Relaxed point defects in LiInO2 (R-3m)

Each is one defect in a periodic cell, named by the atoms that it adds and removes. Nearby atoms may have rearranged, and its site needn't be the most stable one. Unless it was free, the lattice is the bulk crystal's, which may come from another functional.

Li in place of one O atom (In18Li19O35, charge +3), loosely relaxed in r2SCAN+rVV10:
72
Lattice="-9.5001 0 0 -4.75 8.2273 0 -3.1667 3.6566 -9.9094" pbc="T T T"
Li -12.694 9.129 -9.897
O -7.927 4.537 -8.656
O -9.532 7.316 -8.658
O -6.284 7.339 -8.656
O -12.66 7.354 -8.654
O -14.208 10.032 -8.651
O -11.137 10.018 -8.67
O -11.147 4.529 -8.566
O -4.665 4.546 -8.58
O -7.89 10.139 -8.574
In -9.589 10.916 -7.596
In -9.488 5.492 -7.499
In -6.336 5.499 -7.533
In -12.656 5.591 -7.539
In -7.905 8.21 -7.534
In -15.732 10.924 -7.533
In -7.911 2.743 -7.413
In -14.24 8.224 -7.408
In -11.079 8.223 -7.412
O -6.254 3.677 -6.278
O -4.723 6.336 -6.253
O -7.907 6.402 -6.288
O -9.44 9.196 -6.278
O -6.37 9.188 -6.252
O -9.557 3.676 -6.245
O -11.097 6.334 -6.246
O -12.66 9.144 -6.228
Li -10.596 4.851 -4.982
Li -5.242 4.874 -5.002
Li -7.896 9.472 -5.008
Li -11.117 10.033 -4.952
Li -7.915 4.652 -4.914
Li -9.426 7.276 -4.916
Li -6.376 7.294 -4.896
Li -12.672 7.36 -4.929
Li -14.203 10.022 -4.928
Li -3.181 3.643 -4.571
O -7.922 2.74 -3.72
O -11.184 2.793 -3.683
O -4.666 2.793 -3.702
O -12.675 5.375 -3.684
O -9.458 5.512 -3.688
O -6.373 5.515 -3.687
O -14.26 8.222 -3.691
O -11.087 8.224 -3.721
O -7.912 8.177 -3.688
In -1.585 0.913 -2.467
In -9.5 3.657 -2.51
In -6.334 3.656 -2.528
In -11.088 6.402 -2.51
In -4.753 6.399 -2.467
In -12.668 9.14 -2.477
In -9.504 9.145 -2.529
In -7.911 6.401 -2.407
In -3.175 3.659 -2.188
O -6.317 1.841 -1.312
O -9.509 1.854 -1.292
O -7.909 4.547 -1.293
O -12.652 7.297 -1.29
O -9.518 7.336 -1.294
O -6.322 7.323 -1.257
O -3.184 1.767 -1.236
O -11.03 4.605 -1.242
O -4.815 4.59 -1.232
Li -4.895 2.665 -0.054
Li -7.913 2.874 -0.09
Li -6.414 5.362 -0.089
Li -10.968 8.166 -0.09
Li -8.057 8.227 -0.088
Li -10.945 2.819 -0.011
Li -12.529 5.563 -0.011
Li -4.76 8.214 -0.044

Li in place of one O atom (In18Li19O35, charge +2, atomic moments summing to 0.6 μB), loosely relaxed in r2SCAN+rVV10:
72
Lattice="-9.5001 0 0 -4.75 8.2273 0 -3.1667 3.6566 -9.9094" pbc="T T T"
Li -14.1 6.423 -9.887
Li -15.733 9.258 -9.887
O -7.925 4.545 -8.673
O -9.524 7.315 -8.675
O -6.294 7.334 -8.675
O -11.105 4.554 -8.627
O -4.71 4.563 -8.629
O -12.662 7.303 -8.617
O -11.099 10.042 -8.635
O -14.252 10.058 -8.615
O -7.899 10.092 -8.627
In -9.489 5.492 -7.511
In -6.34 5.503 -7.539
In -7.906 8.207 -7.541
In -9.529 10.951 -7.501
In -7.913 2.745 -7.429
In -12.656 5.503 -7.449
In -14.247 8.223 -7.424
In -11.078 8.221 -7.428
In -15.809 10.967 -7.447
O -6.296 3.691 -6.262
O -7.911 6.4 -6.292
O -9.45 9.152 -6.262
O -9.516 3.69 -6.235
O -11.063 6.363 -6.234
O -4.76 6.361 -6.239
O -12.661 9.143 -6.232
O -6.368 9.146 -6.241
Li -7.915 4.642 -4.954
Li -10.609 4.844 -4.993
Li -5.237 4.863 -5.015
Li -9.44 7.281 -4.958
Li -7.906 9.48 -5.022
Li -11.134 10.027 -4.963
Li -6.359 7.297 -4.946
Li -12.668 7.379 -4.947
Li -14.186 10.021 -4.948
Li -3.181 3.645 -4.65
O -7.92 2.734 -3.709
O -11.175 2.796 -3.682
O -4.666 2.793 -3.695
O -12.668 5.378 -3.684
O -9.46 5.509 -3.686
O -6.37 5.511 -3.687
O -14.249 8.227 -3.696
O -11.092 8.23 -3.711
O -7.914 8.181 -3.687
In -7.919 0.914 -2.468
In -9.499 3.657 -2.509
In -6.333 3.656 -2.521
In -11.087 6.401 -2.511
In -4.747 6.4 -2.484
In -9.503 9.144 -2.523
In -6.33 9.144 -2.487
In -7.91 6.402 -2.417
In -3.166 3.661 -2.211
O -6.314 1.841 -1.315
O -3.179 1.767 -1.253
O -9.511 1.852 -1.299
O -7.912 4.552 -1.291
O -4.81 4.593 -1.25
O -12.653 7.296 -1.298
O -9.515 7.33 -1.293
O -6.316 7.325 -1.28
O -11.027 4.607 -1.244
Li -6.369 5.409 -0.053
Li -7.995 8.241 -0.054
Li -4.889 2.665 -0.048
Li -7.933 2.831 -0.046
Li -9.519 5.475 -0.006
Li -11.014 8.172 -0.046
Li -4.778 8.208 -0.023

Li in place of one In atom (In17Li19O36, charge -2), loosely relaxed in r2SCAN+rVV10:
72
Lattice="-9.5001 0 0 -4.75 8.2273 0 -3.1667 3.6566 -9.9094" pbc="T T T"
O -11.087 4.566 -8.635
O -7.914 4.567 -8.617
O -4.756 4.553 -8.613
O -12.659 7.316 -8.632
O -9.498 7.315 -8.615
O -6.341 7.306 -8.634
O -14.243 10.055 -8.634
O -11.083 10.054 -8.62
O -7.929 10.056 -8.612
In -12.671 5.485 -7.452
In -15.831 10.963 -7.45
In -9.502 5.483 -7.432
In -6.33 5.479 -7.416
In -14.244 8.228 -7.443
In -11.086 8.227 -7.433
In -7.918 8.234 -7.412
In -12.667 10.964 -7.435
In -9.502 10.965 -7.422
O -9.498 3.651 -6.251
O -4.746 6.408 -6.252
O -6.316 9.136 -6.254
O -6.341 3.649 -6.236
O -3.158 3.66 -6.231
O -11.088 6.399 -6.25
O -7.913 6.4 -6.233
O -12.667 9.14 -6.247
O -9.511 9.137 -6.234
Li -9.573 1.869 -4.924
Li -6.261 1.868 -4.911
Li -7.919 4.555 -4.909
Li -12.664 7.232 -4.921
Li -9.505 7.319 -4.906
Li -6.326 7.323 -4.909
Li -3.165 2.052 -4.806
Li -11.232 4.501 -4.824
Li -4.597 4.501 -4.814
O -11.059 2.729 -3.724
O -4.78 2.727 -3.723
O -7.92 2.763 -3.671
O -12.668 5.519 -3.721
O -9.486 5.496 -3.683
O -6.345 5.494 -3.685
O -14.265 8.219 -3.674
O -11.071 8.217 -3.67
O -7.918 8.208 -3.681
In -4.718 0.974 -2.48
In -1.611 0.97 -2.48
In -9.567 3.659 -2.479
In -6.268 3.659 -2.479
Li -3.167 3.663 -2.466
In -11.116 6.345 -2.475
In -4.72 6.35 -2.476
In -7.912 6.4 -2.45
In -12.669 9.145 -2.508
O -9.482 1.824 -1.275
O -6.346 1.823 -1.272
O -7.914 4.557 -1.286
O -12.665 7.336 -1.274
O -9.511 7.327 -1.287
O -6.317 7.328 -1.285
O -3.165 1.804 -1.237
O -11.058 4.588 -1.236
O -4.774 4.589 -1.234
Li -7.92 2.751 -0.05
Li -4.619 2.823 -0.127
Li -1.762 2.836 -0.15
Li -3.175 5.297 -0.145
Li -3.166 0.082 -0.037
Li -9.566 5.444 -0.045
Li -6.26 5.442 -0.033
Li -11.077 8.226 -0.049
Li -4.759 8.224 -0.049

Li in place of one In atom (In17Li19O36, charge -1, atomic moments summing to 0.9 μB), loosely relaxed in r2SCAN+rVV10:
72
Lattice="-9.5001 0 0 -4.75 8.2273 0 -3.1667 3.6566 -9.9094" pbc="T T T"
O -11.087 4.567 -8.642
O -7.909 4.569 -8.616
O -4.763 4.562 -8.624
O -12.666 7.328 -8.639
O -9.496 7.321 -8.613
O -6.339 7.309 -8.634
O -14.236 10.044 -8.641
O -7.929 10.046 -8.623
O -11.086 10.051 -8.628
In -12.672 5.488 -7.461
In -15.831 10.962 -7.459
In -4.749 2.743 -7.434
In -9.498 5.485 -7.432
In -6.329 5.483 -7.406
In -14.249 8.225 -7.433
In -11.084 8.224 -7.433
In -7.915 8.232 -7.403
In -12.668 10.97 -7.435
O -9.5 3.648 -6.252
O -11.091 6.398 -6.25
O -6.334 3.64 -6.229
O -3.158 3.66 -6.233
O -7.912 6.401 -6.221
O -4.737 6.404 -6.241
O -12.664 9.144 -6.24
O -6.316 9.148 -6.242
O -9.515 9.15 -6.227
Li -6.303 1.844 -4.95
Li -9.56 1.866 -4.945
Li -7.92 4.559 -4.916
Li -12.66 7.239 -4.943
Li -9.504 7.318 -4.91
Li -6.324 7.324 -4.906
Li -3.155 2.034 -4.832
Li -11.218 4.506 -4.849
Li -4.599 4.506 -4.839
O -11.065 2.746 -3.703
O -4.769 2.735 -3.723
O -7.916 2.765 -3.672
O -12.656 5.504 -3.702
O -9.488 5.495 -3.673
O -6.343 5.489 -3.679
O -14.265 8.22 -3.675
O -11.067 8.22 -3.672
O -7.92 8.215 -3.676
In -4.726 0.961 -2.477
In -1.611 0.966 -2.482
In -9.554 3.658 -2.483
In -6.281 3.657 -2.476
Li -3.167 3.661 -2.47
In -11.109 6.357 -2.478
In -4.723 6.352 -2.476
In -12.669 9.144 -2.509
In -7.912 6.402 -2.449
O -9.489 1.827 -1.28
O -6.347 1.824 -1.281
O -3.178 1.816 -1.256
O -7.92 4.553 -1.286
O -4.77 4.571 -1.255
O -12.665 7.33 -1.279
O -9.517 7.323 -1.283
O -6.318 7.326 -1.283
O -11.067 4.582 -1.238
Li -4.627 2.816 -0.103
Li -1.752 2.825 -0.124
Li -3.183 5.302 -0.12
Li -4.762 8.223 -0.05
Li -3.171 0.075 -0.016
Li -7.92 2.751 -0.044
Li -6.273 5.446 -0.011
Li -9.529 5.468 -0.008
Li -11.079 8.227 -0.043

In in place of one O atom (In19Li18O35, charge +1), loosely relaxed in r2SCAN+rVV10:
72
Lattice="-9.5001 0 0 -4.75 8.2273 0 -3.1667 3.6566 -9.9094" pbc="T T T"
Li -14.112 6.39 -9.864
Li -12.674 9.155 -9.88
Li -15.765 9.264 -9.871
O -10.971 4.622 -8.816
O -4.82 4.612 -8.796
O -7.903 10.017 -8.775
O -7.918 4.552 -8.694
O -9.52 7.329 -8.703
O -6.286 7.349 -8.714
O -12.658 7.293 -8.612
O -14.249 10.069 -8.621
O -11.096 10.05 -8.642
In -6.337 5.513 -7.581
In -7.901 8.224 -7.596
In -9.462 11.01 -7.603
In -11.122 2.809 -7.548
In -12.645 5.398 -7.539
In -9.481 5.503 -7.545
In -7.913 2.753 -7.438
In -14.242 8.232 -7.434
In -11.077 8.226 -7.44
O -9.504 3.699 -6.259
O -6.298 3.694 -6.294
O -11.044 6.385 -6.255
O -7.905 6.42 -6.323
O -4.77 6.379 -6.267
O -9.453 9.166 -6.308
O -6.363 9.158 -6.285
O -12.657 9.151 -6.23
Li -10.462 4.936 -5.083
Li -5.394 4.947 -5.112
Li -7.915 9.252 -5.139
Li -12.661 7.35 -4.978
Li -14.215 10.044 -4.964
Li -11.097 10.055 -4.982
In -3.188 3.58 -4.915
Li -7.923 4.57 -4.935
Li -9.514 7.294 -4.946
Li -6.279 7.326 -4.941
O -7.931 2.754 -3.705
O -9.461 5.504 -3.667
O -6.377 5.506 -3.676
O -14.267 8.211 -3.699
O -11.081 8.202 -3.714
O -7.917 8.173 -3.673
O -4.767 2.743 -3.578
O -12.665 5.422 -3.579
O -11.095 2.756 -3.543
In -6.359 3.655 -2.469
In -11.076 6.403 -2.463
In -4.758 6.397 -2.453
In -12.667 9.139 -2.505
In -9.514 9.12 -2.484
In -9.482 3.659 -2.442
In -7.917 6.398 -2.429
In -6.332 9.124 -2.438
In -3.165 3.655 -2.075
O -9.481 1.821 -1.271
O -6.342 1.816 -1.29
O -7.915 4.57 -1.261
O -12.661 7.316 -1.289
O -9.506 7.312 -1.27
O -6.331 7.305 -1.274
O -3.195 1.748 -1.222
O -11.014 4.617 -1.189
O -4.825 4.591 -1.215
Li -14.196 8.244 -0.077
Li -6.308 0.021 -0.049
Li -3.228 0.031 -0.036
Li -7.899 2.734 -0.038
Li -4.909 2.651 -0.038
Li -6.357 5.435 -0.038

In in place of one O atom (In19Li18O35, charge +3), loosely relaxed in r2SCAN+rVV10:
72
Lattice="-9.5001 0 0 -4.75 8.2273 0 -3.1667 3.6566 -9.9094" pbc="T T T"
Li -14.055 6.404 -9.884
Li -15.732 9.305 -9.882
O -7.929 4.536 -8.704
O -9.534 7.313 -8.707
O -6.284 7.339 -8.724
O -11.104 10.039 -8.652
O -11.125 4.54 -8.598
O -4.68 4.554 -8.612
O -12.654 7.315 -8.64
O -14.24 10.061 -8.636
O -7.891 10.12 -8.609
In -6.343 5.504 -7.597
In -7.904 8.205 -7.597
In -12.652 5.53 -7.462
In -9.484 5.49 -7.547
In -14.246 8.226 -7.451
In -9.542 10.942 -7.52
In -15.786 10.954 -7.454
In -7.911 2.747 -7.441
In -11.074 8.225 -7.441
O -6.307 3.694 -6.282
O -7.904 6.404 -6.335
O -4.769 6.381 -6.266
O -9.453 9.139 -6.282
O -6.356 9.125 -6.264
O -9.499 3.688 -6.244
O -11.054 6.378 -6.247
O -12.662 9.141 -6.238
Li -10.421 4.951 -5.094
Li -5.436 4.98 -5.126
Li -7.903 9.25 -5.13
In -3.183 3.645 -4.995
Li -7.917 4.574 -4.959
Li -9.496 7.311 -4.961
Li -6.298 7.334 -4.956
Li -12.674 7.436 -4.958
Li -14.139 9.985 -4.957
Li -11.187 9.99 -4.97
O -7.92 2.739 -3.718
O -9.455 5.511 -3.681
O -6.371 5.514 -3.675
O -14.252 8.226 -3.692
O -11.087 8.226 -3.718
O -7.911 8.178 -3.676
O -11.2 2.804 -3.637
O -4.648 2.802 -3.649
O -12.672 5.353 -3.639
In -7.916 0.914 -2.468
In -9.49 3.667 -2.501
In -6.345 3.665 -2.51
In -11.069 6.404 -2.502
In -4.762 6.403 -2.465
In -9.497 9.127 -2.508
In -6.336 9.13 -2.467
In -7.914 6.4 -2.421
In -3.167 3.658 -2.055
O -6.311 1.842 -1.331
O -9.513 1.857 -1.308
O -7.915 4.556 -1.286
O -12.65 7.29 -1.308
O -9.512 7.323 -1.286
O -6.324 7.32 -1.263
O -3.179 1.74 -1.229
O -11.003 4.621 -1.23
O -4.833 4.606 -1.227
Li -4.934 2.641 -0.051
Li -7.934 2.851 -0.056
Li -6.403 5.421 -0.066
Li -11.002 8.158 -0.053
Li -7.999 8.206 -0.065
Li -9.514 5.481 -0.002
Li -4.765 8.214 -0.002

In in place of one O atom (In19Li18O35, charge +5), loosely relaxed in r2SCAN+rVV10:
72
Lattice="-9.5001 0 0 -4.75 8.2273 0 -3.1667 3.6566 -9.9094" pbc="T T T"
Li -14 6.456 -9.884
Li -12.662 9.147 -9.883
Li -15.66 9.329 -9.881
O -7.934 4.521 -8.684
O -9.545 7.317 -8.683
O -6.265 7.351 -8.731
O -11.134 10.018 -8.658
O -11.139 4.532 -8.594
O -4.659 4.548 -8.604
O -12.647 7.354 -8.644
O -14.202 10.045 -8.642
O -7.885 10.143 -8.596
In -6.34 5.508 -7.609
In -7.898 8.207 -7.605
In -9.582 10.92 -7.587
In -9.48 5.493 -7.536
In -12.647 5.577 -7.528
In -15.736 10.935 -7.52
In -7.905 2.746 -7.407
In -14.237 8.23 -7.431
In -11.072 8.228 -7.407
O -6.257 3.7 -6.288
O -4.737 6.346 -6.269
O -7.894 6.409 -6.323
O -9.425 9.182 -6.285
O -6.368 9.171 -6.265
O -9.547 3.689 -6.243
O -11.081 6.335 -6.243
O -12.661 9.141 -6.213
Li -10.373 4.978 -5.092
Li -5.475 5.005 -5.124
Li -7.901 9.218 -5.121
Li -11.207 9.977 -4.952
Li -7.912 4.621 -4.918
Li -9.451 7.294 -4.916
Li -6.339 7.313 -4.889
Li -12.682 7.44 -4.935
Li -14.14 9.973 -4.935
In -3.179 3.657 -4.771
O -7.926 2.735 -3.715
O -4.682 2.784 -3.664
O -9.45 5.515 -3.664
O -6.379 5.519 -3.658
O -14.266 8.219 -3.674
O -11.093 8.223 -3.713
O -7.911 8.172 -3.658
O -11.184 2.785 -3.637
O -12.683 5.383 -3.635
In -7.923 0.911 -2.46
In -9.48 3.672 -2.5
In -6.366 3.668 -2.513
In -11.062 6.412 -2.498
In -9.507 9.111 -2.51
In -7.915 6.401 -2.391
In -4.781 6.408 -2.44
In -6.341 9.112 -2.44
In -3.178 3.65 -1.901
O -6.305 1.847 -1.333
O -9.528 1.868 -1.308
O -7.918 4.552 -1.278
O -12.65 7.274 -1.305
O -9.518 7.324 -1.276
O -3.193 1.711 -1.21
O -10.993 4.627 -1.225
O -4.865 4.607 -1.209
O -6.331 7.316 -1.229
Li -7.926 2.916 -0.059
Li -6.455 5.4 -0.066
Li -10.938 8.132 -0.056
Li -8.048 8.168 -0.066
Li -5.001 2.609 -0.027
Li -4.784 8.199 -0.006

In in place of one O atom (In19Li18O35, charge -1), loosely relaxed in r2SCAN+rVV10:
72
Lattice="-9.5001 0 0 -4.75 8.2273 0 -3.1667 3.6566 -9.9094" pbc="T T T"
Li -9.555 3.675 -9.871
Li -11.093 6.334 -9.864
Li -14.219 6.389 -9.872
Li -6.328 9.137 -9.884
Li -12.65 9.158 -9.859
O -4.9 4.6 -8.873
O -7.95 9.866 -8.894
O -7.942 4.537 -8.682
O -11.046 4.574 -8.685
O -9.534 7.289 -8.697
O -6.321 7.307 -8.741
O -12.665 7.278 -8.584
O -11.139 10.023 -8.645
O -14.267 10.068 -8.591
In -9.443 10.976 -7.729
In -7.91 8.179 -7.55
In -9.519 5.469 -7.508
In -6.348 5.495 -7.549
In -7.917 2.754 -7.402
In -12.747 5.453 -7.37
In -14.251 8.227 -7.441
In -11.075 8.218 -7.417
In -15.924 10.902 -7.445
O -6.275 3.671 -6.286
O -7.945 6.364 -6.305
O -9.465 9.137 -6.288
O -9.454 3.706 -6.192
O -10.966 6.451 -6.179
O -4.943 6.516 -6.198
O -6.332 8.947 -6.215
O -12.65 9.153 -6.211
In -3.255 3.572 -5.308
Li -5.366 5.002 -5.099
Li -7.872 9.284 -5.12
Li -7.963 4.576 -4.951
Li -10.518 4.922 -5.006
Li -9.545 7.3 -4.965
Li -6.261 7.358 -4.965
Li -11.031 10.073 -5.013
Li -9.52 1.828 -4.931
Li -12.678 7.316 -4.916
O -4.824 2.709 -3.677
O -7.91 2.776 -3.669
O -11.056 8.229 -3.67
O -9.452 5.517 -3.621
O -6.361 5.521 -3.643
O -14.243 8.237 -3.635
O -7.904 8.19 -3.648
O -10.944 2.718 -3.524
O -12.633 5.626 -3.514
In -7.892 0.936 -2.485
In -4.749 0.926 -2.482
In -6.329 3.656 -2.483
In -1.555 0.921 -2.397
In -9.45 3.67 -2.38
In -3.124 3.686 -2.432
In -11.054 6.446 -2.379
In -7.899 6.416 -2.428
In -4.736 6.432 -2.38
O -6.322 1.837 -1.266
O -3.193 1.843 -1.295
O -4.754 4.54 -1.294
O -6.337 7.322 -1.259
O -9.434 1.827 -1.205
O -11.042 4.601 -1.2
O -7.876 4.589 -1.234
O -9.47 7.346 -1.235
O -12.64 7.386 -1.203
Li -9.374 0.105 -0.002
Li -3.254 0.08 -0.02
Li -4.784 2.725 -0.049
Li -6.294 5.336 -0.026

In in place of one O atom (In19Li18O35, charge -3), loosely relaxed in r2SCAN+rVV10:
72
Lattice="-9.5001 0 0 -4.75 8.2273 0 -3.1667 3.6566 -9.9094" pbc="T T T"
Li -12.517 3.732 -9.891
Li -9.525 3.75 -9.896
Li -6.377 3.696 -9.875
Li -11.011 6.327 -9.899
Li -9.486 9.092 -9.878
Li -12.642 9.157 -9.813
O -4.893 4.67 -8.909
O -7.904 9.887 -8.91
O -10.944 4.651 -8.831
O -7.903 4.55 -8.712
O -9.508 7.334 -8.715
O -6.32 7.323 -8.708
O -12.661 7.349 -8.612
O -14.215 10.042 -8.61
O -11.111 10.04 -8.634
In -9.459 10.996 -7.58
In -12.666 5.46 -7.505
In -9.481 5.498 -7.508
In -6.316 5.485 -7.496
In -7.91 8.248 -7.498
In -15.849 10.985 -7.501
In -7.907 2.768 -7.392
In -14.253 8.223 -7.389
In -11.057 8.221 -7.396
O -7.906 6.409 -6.318
O -9.35 3.765 -6.179
O -6.517 3.783 -6.152
O -10.924 6.474 -6.182
O -4.898 6.494 -6.166
O -9.485 8.923 -6.153
O -6.323 8.956 -6.161
O -12.645 9.155 -6.204
In -3.199 3.637 -5.572
Li -10.516 4.892 -5.061
Li -5.357 4.903 -5.056
Li -7.919 9.358 -5.056
Li -6.217 1.877 -4.995
Li -7.941 4.475 -4.996
Li -9.583 7.332 -4.999
Li -6.253 7.352 -4.961
Li -9.618 1.875 -4.936
Li -12.669 7.175 -4.946
O -4.95 2.628 -3.62
O -7.943 2.771 -3.621
O -9.487 5.493 -3.598
O -6.354 5.512 -3.603
O -12.666 5.7 -3.553
O -14.278 8.212 -3.595
O -11.07 8.191 -3.624
O -7.905 8.195 -3.6
O -10.898 2.631 -3.55
In -3.17 3.659 -2.766
In -12.661 9.142 -2.501
In -4.766 0.901 -2.429
In -9.494 3.651 -2.365
In -6.354 3.652 -2.43
In -11.088 6.407 -2.367
In -7.92 6.395 -2.448
In -4.741 6.412 -2.355
In -1.568 0.91 -2.348
O -3.197 1.91 -1.343
O -11.121 4.549 -1.271
O -4.699 4.507 -1.343
O -9.433 1.811 -1.192
O -6.353 1.818 -1.237
O -7.91 4.594 -1.217
O -9.479 7.31 -1.217
O -6.366 7.291 -1.226
O -12.648 7.379 -1.192
Li -4.661 2.801 -0.062
Li -1.72 2.776 -0.012
Li -3.205 5.359 -0.014

In in place of one O atom (In19Li18O35, charge +2, atomic moments summing to 0.8 μB), loosely relaxed in r2SCAN+rVV10:
72
Lattice="-9.5001 0 0 -4.75 8.2273 0 -3.1667 3.6566 -9.9094" pbc="T T T"
Li -14.057 6.403 -9.88
Li -12.676 9.139 -9.902
Li -15.732 9.305 -9.881
O -7.923 4.539 -8.705
O -11.058 4.572 -8.696
O -4.73 4.573 -8.695
O -9.527 7.323 -8.709
O -6.28 7.347 -8.725
O -7.894 10.09 -8.674
O -12.65 7.309 -8.629
O -11.1 10.043 -8.646
O -14.239 10.066 -8.63
In -9.48 5.497 -7.555
In -6.337 5.509 -7.605
In -7.899 8.215 -7.604
In -11.066 2.765 -7.489
In -12.644 5.474 -7.493
In -9.512 10.969 -7.548
In -7.909 2.751 -7.438
In -14.242 8.229 -7.447
In -11.072 8.226 -7.438
O -9.496 3.695 -6.251
O -6.304 3.698 -6.29
O -11.042 6.384 -6.252
O -7.9 6.41 -6.34
O -4.77 6.383 -6.273
O -9.45 9.147 -6.295
O -6.356 9.139 -6.276
O -12.659 9.147 -6.229
Li -10.438 4.944 -5.094
Li -5.421 4.976 -5.126
Li -7.904 9.258 -5.133
Li -7.919 4.576 -4.962
Li -9.498 7.306 -4.966
Li -6.295 7.335 -4.962
Li -12.673 7.422 -4.959
Li -14.151 9.997 -4.953
Li -11.177 10 -4.958
In -3.191 3.616 -4.949
O -7.925 2.737 -3.71
O -9.458 5.508 -3.68
O -6.375 5.51 -3.677
O -14.254 8.221 -3.69
O -11.093 8.219 -3.713
O -7.915 8.174 -3.678
O -11.162 2.787 -3.593
O -4.698 2.778 -3.608
O -12.672 5.373 -3.616
In -7.918 0.912 -2.459
In -9.49 3.662 -2.484
In -6.352 3.658 -2.495
In -11.075 6.4 -2.494
In -4.761 6.398 -2.461
In -9.507 9.124 -2.498
In -6.336 9.129 -2.456
In -7.916 6.398 -2.431
In -3.17 3.654 -2.044
O -9.505 1.846 -1.286
O -6.326 1.831 -1.305
O -7.918 4.56 -1.274
O -12.653 7.291 -1.295
O -9.512 7.316 -1.279
O -6.331 7.312 -1.268
O -3.187 1.735 -1.221
O -11.006 4.621 -1.21
O -4.837 4.604 -1.218
Li -6.392 5.429 -0.058
Li -7.993 8.213 -0.059
Li -4.939 2.636 -0.048
Li -7.926 2.83 -0.045
Li -11.011 8.172 -0.048
Li -4.76 8.219 -0.023

In in place of one O atom (In19Li18O35, charge +4, atomic moments summing to 0.7 μB), loosely relaxed in r2SCAN+rVV10:
72
Lattice="-9.5001 0 0 -4.75 8.2273 0 -3.1667 3.6566 -9.9094" pbc="T T T"
Li -14.021 6.451 -9.886
Li -12.665 9.145 -9.887
Li -15.675 9.313 -9.885
Li -7.949 11.859 -9.907
O -7.931 4.53 -8.69
O -9.538 7.315 -8.689
O -6.27 7.348 -8.725
O -11.126 10.025 -8.651
O -11.134 4.535 -8.581
O -4.667 4.552 -8.6
O -12.648 7.342 -8.64
O -14.214 10.051 -8.637
O -7.887 10.134 -8.596
In -6.342 5.509 -7.598
In -7.898 8.205 -7.595
In -9.571 10.926 -7.551
In -9.48 5.493 -7.533
In -12.65 5.565 -7.489
In -15.752 10.939 -7.482
In -7.907 2.749 -7.413
In -14.24 8.229 -7.431
In -11.071 8.227 -7.413
O -6.279 3.702 -6.279
O -7.897 6.408 -6.317
O -4.753 6.363 -6.259
O -6.362 9.15 -6.256
O -9.433 9.161 -6.277
O -9.522 3.692 -6.234
O -11.063 6.357 -6.236
O -12.661 9.142 -6.219
Li -10.401 4.963 -5.081
Li -5.454 4.995 -5.114
Li -7.9 9.237 -5.113
Li -11.205 9.981 -4.952
In -3.183 3.65 -4.878
Li -7.915 4.616 -4.929
Li -9.459 7.294 -4.928
Li -6.33 7.318 -4.906
Li -12.679 7.441 -4.939
Li -14.139 9.976 -4.939
O -7.925 2.732 -3.709
O -9.45 5.515 -3.663
O -6.381 5.519 -3.659
O -14.259 8.222 -3.673
O -11.096 8.225 -3.708
O -7.912 8.169 -3.659
O -11.19 2.791 -3.623
O -4.674 2.788 -3.644
O -12.68 5.37 -3.622
In -7.922 0.912 -2.452
In -9.49 3.669 -2.502
In -6.353 3.664 -2.513
In -11.069 6.403 -2.501
In -9.504 9.122 -2.511
In -7.915 6.401 -2.396
In -4.771 6.402 -2.449
In -6.341 9.123 -2.449
In -3.176 3.652 -2.004
O -6.311 1.844 -1.328
O -9.523 1.865 -1.304
O -7.918 4.551 -1.281
O -12.651 7.279 -1.302
O -9.519 7.325 -1.279
O -3.19 1.72 -1.214
O -10.999 4.623 -1.224
O -4.856 4.606 -1.214
O -6.328 7.318 -1.239
Li -7.929 2.901 -0.054
Li -6.437 5.402 -0.065
Li -10.953 8.138 -0.051
Li -8.037 8.183 -0.065
Li -4.977 2.621 -0.04

In in place of one O atom (In19Li18O35, charge -2, atomic moments summing to 0.8 μB), loosely relaxed in r2SCAN+rVV10:
72
Lattice="-9.5001 0 0 -4.75 8.2273 0 -3.1667 3.6566 -9.9094" pbc="T T T"
Li -12.516 3.742 -9.908
Li -9.541 3.731 -9.89
Li -6.391 3.697 -9.893
Li -11.038 6.317 -9.889
Li -9.49 9.07 -9.899
Li -12.653 9.148 -9.843
O -4.9 4.619 -8.865
O -7.939 9.892 -8.874
O -10.993 4.613 -8.762
O -7.921 4.545 -8.697
O -9.52 7.317 -8.703
O -6.325 7.314 -8.718
O -12.669 7.328 -8.611
O -14.237 10.045 -8.611
O -11.103 10.043 -8.635
In -9.448 10.99 -7.63
In -12.705 5.483 -7.481
In -9.494 5.488 -7.514
In -6.34 5.492 -7.516
In -7.912 8.214 -7.518
In -15.865 10.935 -7.497
In -7.913 2.754 -7.414
In -14.254 8.225 -7.412
In -11.069 8.224 -7.417
O -7.926 6.393 -6.311
O -9.377 3.737 -6.19
O -6.405 3.717 -6.221
O -10.934 6.477 -6.185
O -4.921 6.501 -6.182
O -9.483 9.043 -6.223
O -6.331 8.96 -6.188
O -12.649 9.152 -6.218
In -3.191 3.642 -5.495
Li -5.346 4.945 -5.063
Li -7.892 9.357 -5.066
Li -6.24 1.867 -4.993
Li -7.915 4.456 -4.984
Li -10.482 4.923 -5.039
Li -9.586 7.371 -4.987
Li -6.246 7.367 -4.952
Li -9.594 1.86 -4.932
Li -12.674 7.207 -4.935
O -4.913 2.649 -3.625
O -7.927 2.778 -3.641
O -9.475 5.499 -3.595
O -6.358 5.507 -3.62
O -14.27 8.218 -3.614
O -11.057 8.204 -3.642
O -7.91 8.196 -3.622
O -10.903 2.649 -3.543
O -12.657 5.689 -3.539
In -3.158 3.662 -2.667
In -12.652 9.149 -2.503
In -4.764 0.911 -2.429
In -1.563 0.908 -2.357
In -6.344 3.648 -2.43
In -9.476 3.654 -2.36
In -11.073 6.424 -2.36
In -7.913 6.402 -2.448
In -4.746 6.422 -2.357
O -3.19 1.889 -1.317
O -4.711 4.521 -1.319
O -11.107 4.559 -1.252
O -9.43 1.81 -1.19
O -6.351 1.819 -1.232
O -7.897 4.595 -1.215
O -9.471 7.322 -1.214
O -6.361 7.297 -1.234
O -12.648 7.385 -1.191
Li -4.689 2.783 -0.059
Li -1.692 2.758 -0.004
Li -3.205 5.379 -0.009
